Relaxed structures: F-43m BeTe(111)B on R-3c Al2O3(0001)

4 cells of BeTe(111)B on 3 of Al2O3(0001), with [1-10] along [10-10]; the film is strained by +3.0% and +3.0% in the plane and −1.1% along its normal. The learned potential PET-MAD placed the film on the substrate, for up to three pairs of terminations. DFT then relaxed up to 6 Å on each side of the interface, with the rest of the substrate held and the rest of the film rigid, and the same atoms of each slab alone.

The interface (48 Al, 28 Be, 72 O and 28 Te atoms), relaxed in r2SCAN+rVV10:
176
Lattice="0 8.2256 0 -7.1236 -4.1128 0 0 0 51.2" pbc="T T F"
Al -2.374 -1.37 6.65
Al -4.748 2.742 6.65
Al 0.001 2.742 6.65
O -6.32 -2.845 6.843
O -4.053 -1.332 6.842
O -6.249 0.062 6.843
O -1.5 0.062 6.843
O -3.945 1.268 6.843
O -6.427 2.781 6.842
O -1.678 2.781 6.842
O -3.874 4.175 6.843
O -1.571 5.381 6.843
Al -2.374 1.37 7.725
Al -4.749 5.483 7.725
Al 0 5.483 7.725
Al -4.749 0 7.989
Al 0 0 7.989
Al -2.374 4.112 7.989
O -5.489 -1.463 8.989
O -3.112 0.089 8.989
O -5.646 1.371 8.99
O -0.896 1.371 8.99
O -3.115 2.649 8.989
O -5.486 4.202 8.989
O -0.737 4.202 8.989
O -3.271 5.484 8.99
O -0.74 6.762 8.989
Al -4.749 2.741 9.864
Al 0 2.741 9.864
Al -2.374 6.854 9.864
Al -4.749 -2.742 10.321
Al -2.375 1.371 10.321
Al 0 5.484 10.321
O -6.396 -2.631 11.166
O -3.829 -1.371 11.166
O -6.396 -0.111 11.166
O -1.647 -0.111 11.166
O -4.022 1.482 11.166
O -6.203 2.742 11.166
O -1.454 2.742 11.166
O -4.022 4.001 11.166
O -1.647 5.595 11.166
Al -4.749 0 12.005
Al 0 0 12.005
Al -2.374 4.113 12.005
Al -2.374 -1.371 12.487
Al -4.749 2.742 12.487
Al 0 2.742 12.487
O -5.476 -1.259 13.325
O -3.295 0 13.325
O -5.476 1.26 13.325
O -0.727 1.259 13.325
O -3.102 2.853 13.325
O -5.669 4.113 13.325
O -0.92 4.113 13.325
O -3.102 5.372 13.325
O -0.727 6.966 13.325
Al -4.749 -2.742 14.163
Al -2.374 1.371 14.163
Al 0 5.484 14.163
Al -4.749 0 14.646
Al 0 0 14.646
Al -2.374 4.113 14.646
O -6.203 -2.742 15.484
O -4.022 -1.482 15.484
O -6.396 0.111 15.484
O -1.647 0.111 15.484
O -3.829 1.371 15.484
O -6.396 2.63 15.484
O -1.647 2.631 15.484
O -4.022 4.224 15.484
O -1.454 5.484 15.484
Al -2.374 -1.371 16.322
Al -4.749 2.742 16.322
Al 0 2.742 16.322
Al -4.749 -2.742 16.805
Al -2.374 1.371 16.805
Al 0 5.484 16.805
O -5.669 -1.371 17.643
O -3.102 -0.111 17.643
O -5.476 1.482 17.643
O -0.727 1.482 17.643
O -3.295 2.742 17.643
O -5.476 4.001 17.643
O -0.727 4.001 17.643
O -3.102 5.595 17.643
O -0.92 6.855 17.643
Al -4.742 0.001 18.482
Al -0.004 0.006 18.482
Al -2.378 4.106 18.482
Al -7.117 -1.402 18.965
Al -2.405 -1.361 18.965
Al -4.725 2.763 18.965
O -6.375 -2.866 19.802
O -4.043 -1.271 19.802
O -6.219 0.011 19.805
O -1.463 -0.029 19.822
O -4.043 1.281 19.821
O -6.398 2.835 19.806
O -1.617 2.861 19.822
O -3.829 4.138 19.802
O -1.631 5.381 19.806
Al 0 5.484 20.528
Al -4.749 -2.741 20.83
Al -2.375 1.371 20.805
Al -4.766 0.013 21.099
Al -2.356 4.122 21.099
Al -0.002 8.205 21.1
O -3.19 0.117 21.905
O -0.881 1.293 21.906
O -3.054 2.704 21.906
O -5.479 -1.393 21.958
O -5.552 4.178 21.959
O -3.217 5.442 21.958
O -5.669 1.408 22.088
O -0.697 4.206 22.088
O -0.76 6.726 22.088
Al -7.098 -1.517 22.536
Al -2.516 -1.318 22.535
Al -4.635 2.838 22.535
Be 0 5.484 22.822
Te -7.122 -2.562 25.106
Te -3.412 -0.77 25.103
Te -3.714 3.342 25.103
Te -7.122 1.373 25.257
Be -2.376 1.376 25.892
Be -5.857 -0.665 25.955
Be -5.986 3.492 25.954
Be -2.396 5.415 25.954
Te -5.897 -0.666 28.388
Te -2.371 1.38 28.357
Te -5.959 3.463 28.387
Te -2.381 5.457 28.387
Be -4.744 -2.73 29.153
Be -1.182 -0.673 29.153
Be -4.744 1.383 29.153
Be -1.182 3.439 29.153
Te -4.744 -2.73 31.599
Te -1.182 -0.674 31.599
Te -4.744 1.383 31.599
Te -1.182 3.439 31.599
Be -7.118 -2.73 32.377
Be -3.557 -0.673 32.377
Be -7.118 1.383 32.377
Be -3.557 3.439 32.377
Te -7.118 -2.73 34.823
Te -3.557 -0.674 34.823
Te -7.118 1.383 34.823
Te -3.557 3.439 34.823
Be -5.931 -0.673 35.601
Be -2.369 1.383 35.601
Be -5.931 3.439 35.601
Be -2.369 5.496 35.601
Te -5.931 -0.674 38.046
Te -2.369 1.383 38.046
Te -5.931 3.439 38.046
Te -2.369 5.495 38.046
Be -4.744 -2.73 38.824
Be -1.182 -0.673 38.824
Be -4.744 1.383 38.824
Be -1.182 3.439 38.824
Te -4.738 -2.735 41.258
Te -1.188 -0.683 41.259
Te -4.745 1.379 41.252
Te -1.188 3.441 41.259
Be -7.12 -2.733 41.986
Be -3.563 -0.672 42.076
Be -7.115 1.38 42.075
Be -3.563 3.429 42.075
Te -3.518 -0.759 44.538
Te -0.001 1.375 44.487
Te -3.517 3.511 44.536
Te -0.09 5.488 44.537
Be -5.864 -0.552 44.587
Be -2.528 1.376 44.586
Be -5.864 3.304 44.588

The strained slab of F-43m BeTe(111)B alone (28 Be and 28 Te atoms), relaxed in r2SCAN+rVV10:
56
Lattice="0 8.2256 0 -7.1236 -4.1128 0 0 0 33.6" pbc="T T F"
Te -3.569 -0.683 6.994
Te -0.006 1.368 7.002
Te -3.564 3.432 6.994
Te -0.001 5.483 6.994
Be -4.754 1.369 7.322
Be -6.003 -0.793 7.941
Be -2.259 1.374 7.94
Be -5.998 3.533 7.941
Be -2.379 5.483 8.046
Te -5.942 -0.686 10.391
Te -2.374 1.375 10.39
Te -5.941 3.434 10.391
Te -2.378 5.488 10.422
Be -4.751 -2.736 11.172
Be -1.19 -0.68 11.172
Be -4.751 1.377 11.172
Be -1.19 3.433 11.172
Te -4.751 -2.737 13.617
Te -1.19 -0.68 13.617
Te -4.751 1.376 13.617
Te -1.19 3.433 13.617
Be -3.564 -0.68 14.395
Be -0.002 1.377 14.395
Be -3.564 3.433 14.395
Be -0.002 5.49 14.395
Te -3.564 -0.68 16.841
Te -0.002 1.376 16.841
Te -3.564 3.433 16.841
Te -0.002 5.489 16.841
Be -5.939 -0.68 17.619
Be -2.377 1.377 17.619
Be -5.939 3.433 17.619
Be -2.377 5.49 17.619
Te -5.939 -0.68 20.065
Te -2.377 1.376 20.065
Te -5.939 3.433 20.065
Te -2.377 5.489 20.065
Be -4.751 -2.736 20.843
Be -1.19 -0.68 20.843
Be -4.751 1.377 20.843
Be -1.19 3.433 20.843
Te -1.195 -0.689 23.277
Te -4.752 1.373 23.27
Te -1.195 3.434 23.277
Te -4.746 5.485 23.277
Be -0.004 1.373 24.005
Be -3.571 -0.678 24.095
Be -7.123 1.374 24.093
Be -3.571 3.423 24.093
Te -0.009 1.369 26.505
Te -3.525 -0.765 26.556
Be -5.872 -0.559 26.605
Be -2.535 1.37 26.604
Be -5.871 3.298 26.606
Te -3.525 3.505 26.554
Te -0.097 5.482 26.555
